Relaxed surfaces of GaLiMgCr6C3 (P312)

Miller indices refer to the conventional cell with roughly a = 5.1 Å, c = 6.6 Å. A slab's termination, or an adsorbate's site, needn't be the most stable one. Unless it was free, the lattice is the bulk crystal's, which may come from another functional.

A (0001) slab (6 C, 12 Cr, 2 Ga, 2 Li and 2 Mg atoms, net moment 2 μB), relaxed in r2SCAN with the first 9 atoms held:
24
Lattice="5.174 0 0 -2.587 4.4808 0 0 0 25.2347" pbc="T T F"
C 0 0 10.458
C 2.587 1.494 10.458
C 0 2.987 10.458
Cr 0.852 1.478 11.479
Cr -1.733 3.004 11.479
Cr 0.881 4.48 11.479
Ga 0 0 13.755
Li 2.587 1.494 13.755
Mg 0 2.987 13.755
Li 2.587 1.494 7.025
Mg 0 2.987 7.138
Ga 0 0 7.352
Cr -0.85 1.481 9.439
Cr 1.73 3.004 9.439
Cr -0.88 4.477 9.439
Cr -0.836 1.459 16.02
Cr 1.741 3.027 16.02
Cr -0.905 4.475 16.02
C 2.587 1.494 17.003
C 0 2.987 17.031
C 0 0 17.12
Cr 3.423 0.005 18.066
Cr 0.879 1.514 18.066
Cr 3.458 2.962 18.066
